Relaxed structures: R-3m CdCl2(0001) on P-3m1 La2O3(0001)

7 cells of CdCl2(0001) on 7 of La2O3(0001), with [14-50] along [5-4-10]; the film is strained by +2.2% and +2.2% in the plane and −1.9% along its normal. The learned potential PET-MAD placed the film on the substrate, for up to three pairs of terminations. DFT then relaxed up to 6 Å on each side of the interface, with the rest of the substrate held and the rest of the film rigid, and the same atoms of each slab alone.

The interface (28 Cd, 56 Cl, 42 La and 63 O atoms), relaxed in r2SCAN+rVV10:
189
Lattice="-1.9621 10.1951 0 -7.8482 -6.7967 0 0 0 53.76" pbc="T T F"
O -7.849 -4.535 7.324
O -5.888 -1.136 7.324
O -1.963 -1.136 7.324
O -7.849 2.262 7.324
O -3.925 2.262 7.324
O -5.887 5.66 7.324
O -1.963 5.66 7.324
La -7.851 -2.271 7.951
La -3.927 -2.271 7.951
La -5.889 1.127 7.951
La -1.965 1.127 7.951
La -7.851 4.525 7.951
La -3.927 4.525 7.951
La -1.965 7.924 7.951
O -7.846 -6.79 9.486
O -5.883 -3.392 9.486
O -7.846 0.007 9.486
O -3.921 0.007 9.486
O -5.883 3.405 9.486
O -1.959 3.405 9.486
O -3.921 6.803 9.486
La -7.851 -4.533 10.981
La -5.889 -1.135 10.981
La -1.965 -1.135 10.981
La -7.851 2.263 10.981
La -3.927 2.263 10.981
La -5.889 5.662 10.981
La -1.965 5.662 10.981
O -7.846 -2.265 11.654
O -3.922 -2.265 11.654
O -5.884 1.134 11.654
O -1.96 1.134 11.654
O -7.846 4.532 11.654
O -3.922 4.532 11.654
O -1.96 7.93 11.654
O -7.848 -4.531 13.42
O -5.886 -1.133 13.42
O -1.962 -1.133 13.42
O -7.848 2.266 13.42
O -3.924 2.266 13.42
O -5.886 5.664 13.42
O -1.962 5.664 13.42
La -7.848 -2.266 14.078
La -3.924 -2.266 14.078
La -5.886 1.133 14.078
La -1.962 1.133 14.078
La -7.848 4.531 14.078
La -3.924 4.531 14.078
La -1.962 7.929 14.078
O -5.886 -3.398 15.569
O -7.848 0 15.569
O -3.924 0 15.569
O 0 0 15.569
O -5.886 3.398 15.569
O -1.962 3.398 15.569
O -3.924 6.797 15.569
La -7.848 -4.531 17.059
La -5.886 -1.133 17.059
La -1.962 -1.133 17.059
La -7.848 2.266 17.059
La -3.924 2.266 17.059
La -5.886 5.664 17.059
La -1.962 5.664 17.059
O -7.848 -2.266 17.717
O -3.924 -2.266 17.717
O -5.886 1.133 17.717
O -1.962 1.133 17.717
O -7.848 4.531 17.717
O -3.924 4.531 17.717
O -1.962 7.929 17.717
O -7.843 -4.526 19.498
O -5.881 -1.126 19.498
O -1.958 -1.141 19.498
O -7.848 2.265 19.527
O -3.922 2.259 19.498
O -5.895 5.665 19.497
O -1.969 5.666 19.499
La -7.847 -2.256 20.155
La -3.924 -2.266 20.159
La -5.877 1.13 20.162
La -1.954 1.128 20.155
La -7.851 4.541 20.162
La -3.933 4.527 20.155
La -1.969 7.922 20.162
O -5.898 -3.357 21.645
O -7.866 -0.034 21.628
O -3.881 -0.011 21.645
O -0.019 0.036 21.629
O -5.847 3.398 21.63
O -3.956 6.765 21.644
O -1.963 3.399 21.656
La -7.852 -4.53 23.141
La -7.847 2.266 23.083
La -3.92 2.269 23.14
La -1.962 5.658 23.14
La -5.898 -1.165 23.152
La -1.985 -1.106 23.152
La -5.853 5.67 23.153
O -5.901 1.111 23.68
O -7.822 4.528 23.681
O -1.973 7.953 23.676
O -7.869 -2.271 23.781
O -3.924 -2.265 23.779
O -1.956 1.153 23.782
O -3.91 4.516 23.783
Cl -6.144 -1.898 26.594
Cl -2.525 -0.524 26.594
Cl -1.976 3.408 26.584
Cl -5.106 5.848 26.593
Cl -6.775 -5.838 26.661
Cl -9.228 0.478 26.663
Cl -5.625 1.991 26.661
Cd -5.348 -4.027 28.005
Cd -8.409 -1.619 27.977
Cd -4.767 -0.15 28.007
Cd -1.151 1.298 27.975
Cd -4.217 3.748 27.974
Cd -3.662 7.604 28.008
Cd -7.862 2.275 28.106
Cl -7.585 -3.691 29.376
Cl -3.938 -2.257 29.4
Cl -7 0.153 29.416
Cl -3.358 1.62 29.376
Cl -6.456 4.084 29.415
Cl -2.835 5.497 29.376
Cl -2.283 9.387 29.415
Cl -5.339 -4.036 32.297
Cl -8.422 -1.608 32.297
Cl -4.779 -0.152 32.297
Cl -1.135 1.305 32.297
Cl -7.862 2.276 32.297
Cl -4.218 3.732 32.297
Cl -3.658 7.616 32.297
Cd -7.582 -3.711 33.694
Cd -3.938 -2.255 33.694
Cd -7.021 0.173 33.694
Cd -3.377 1.629 33.694
Cd -6.46 4.057 33.694
Cd -2.817 5.513 33.694
Cd -2.256 9.397 33.694
Cl -6.741 -5.814 35.091
Cl -6.18 -1.93 35.091
Cl -2.536 -0.474 35.091
Cl -5.62 1.954 35.091
Cl -1.976 3.41 35.091
Cl -5.059 5.838 35.091
Cl -1.415 7.294 35.091
Cl -7.582 -3.712 37.977
Cl -3.938 -2.256 37.977
Cl -7.021 0.172 37.977
Cl -3.377 1.628 37.977
Cl -6.46 4.056 37.977
Cl -2.817 5.512 37.977
Cl -2.256 9.396 37.977
Cd -6.741 -5.815 39.374
Cd -6.18 -1.931 39.374
Cd -2.536 -0.475 39.374
Cd -5.62 1.953 39.374
Cd -1.976 3.409 39.374
Cd -5.059 5.837 39.374
Cd -1.415 7.293 39.374
Cl -5.339 -4.034 40.771
Cl -8.423 -1.606 40.771
Cl -4.779 -0.15 40.771
Cl -1.135 1.306 40.771
Cl -7.862 2.277 40.771
Cl -4.218 3.734 40.771
Cl -3.658 7.618 40.771
Cl -6.746 -5.818 43.719
Cl -6.185 -1.934 43.719
Cl -2.541 -0.478 43.719
Cl -5.625 1.95 43.719
Cl -1.981 3.406 43.719
Cl -5.064 5.833 43.719
Cl -1.42 7.29 43.719
Cd -5.343 -4.037 45.111
Cd -8.426 -1.61 45.111
Cd -4.783 -0.153 45.111
Cd -1.139 1.303 45.111
Cd -7.866 2.274 45.111
Cd -4.222 3.731 45.111
Cd -3.661 7.614 45.111
Cl -7.586 -3.713 46.509
Cl -3.943 -2.257 46.509
Cl -7.026 0.171 46.509
Cl -3.382 1.627 46.509
Cl -6.465 4.055 46.509
Cl -2.821 5.511 46.509
Cl -2.261 9.395 46.509

The strained slab of R-3m CdCl2(0001) alone (28 Cd and 56 Cl atoms), relaxed in r2SCAN+rVV10:
84
Lattice="-1.9621 10.1951 0 -7.8482 -6.7967 0 0 0 33.6" pbc="T T F"
Cl -6.741 -5.824 6.827
Cl -6.181 -1.94 6.827
Cl -2.537 -0.484 6.827
Cl -5.62 1.944 6.827
Cl -1.976 3.4 6.827
Cl -5.059 5.828 6.827
Cl -1.416 7.284 6.827
Cd -5.338 -4.043 8.226
Cd -8.421 -1.616 8.226
Cd -4.777 -0.159 8.226
Cd -1.133 1.297 8.226
Cd -7.86 2.268 8.226
Cd -4.217 3.725 8.226
Cd -3.656 7.608 8.226
Cl -7.579 -3.719 9.619
Cl -3.935 -2.263 9.619
Cl -7.018 0.164 9.619
Cl -3.375 1.621 9.619
Cl -6.458 4.048 9.619
Cl -2.814 5.505 9.619
Cl -2.253 9.389 9.619
Cl -5.336 -4.042 12.56
Cl -8.42 -1.615 12.56
Cl -4.776 -0.158 12.56
Cl -1.132 1.298 12.56
Cl -7.859 2.269 12.56
Cl -4.215 3.726 12.56
Cl -3.655 7.609 12.56
Cd -7.579 -3.718 13.958
Cd -3.935 -2.261 13.958
Cd -7.018 0.166 13.958
Cd -3.374 1.623 13.958
Cd -6.458 4.05 13.958
Cd -2.814 5.506 13.958
Cd -2.253 9.39 13.958
Cl -6.738 -5.821 15.355
Cl -6.177 -1.937 15.355
Cl -2.534 -0.48 15.355
Cl -5.617 1.947 15.355
Cl -1.973 3.404 15.355
Cl -5.056 5.831 15.355
Cl -1.412 7.287 15.355
Cl -7.579 -3.718 18.241
Cl -3.935 -2.262 18.241
Cl -7.018 0.165 18.241
Cl -3.374 1.622 18.241
Cl -6.458 4.049 18.241
Cl -2.814 5.506 18.241
Cl -2.253 9.389 18.241
Cd -6.738 -5.821 19.638
Cd -6.177 -1.938 19.638
Cd -2.534 -0.481 19.638
Cd -5.617 1.946 19.638
Cd -1.973 3.403 19.638
Cd -5.056 5.83 19.638
Cd -1.412 7.287 19.638
Cl -5.337 -4.04 21.035
Cl -8.42 -1.613 21.035
Cl -4.776 -0.157 21.035
Cl -1.132 1.3 21.035
Cl -7.859 2.271 21.035
Cl -4.215 3.727 21.035
Cl -3.655 7.611 21.035
Cl -6.743 -5.825 23.983
Cl -6.182 -1.941 23.983
Cl -2.538 -0.484 23.983
Cl -5.622 1.943 23.983
Cl -1.978 3.4 23.983
Cl -5.061 5.827 23.983
Cl -1.417 7.283 23.983
Cd -5.34 -4.044 25.375
Cd -8.424 -1.616 25.375
Cd -4.78 -0.16 25.375
Cd -1.136 1.297 25.375
Cd -7.863 2.268 25.375
Cd -4.219 3.724 25.375
Cd -3.659 7.608 25.375
Cl -7.584 -3.72 26.773
Cl -3.94 -2.263 26.773
Cl -7.023 0.164 26.773
Cl -3.379 1.621 26.773
Cl -6.463 4.048 26.773
Cl -2.819 5.504 26.773
Cl -2.258 9.388 26.773
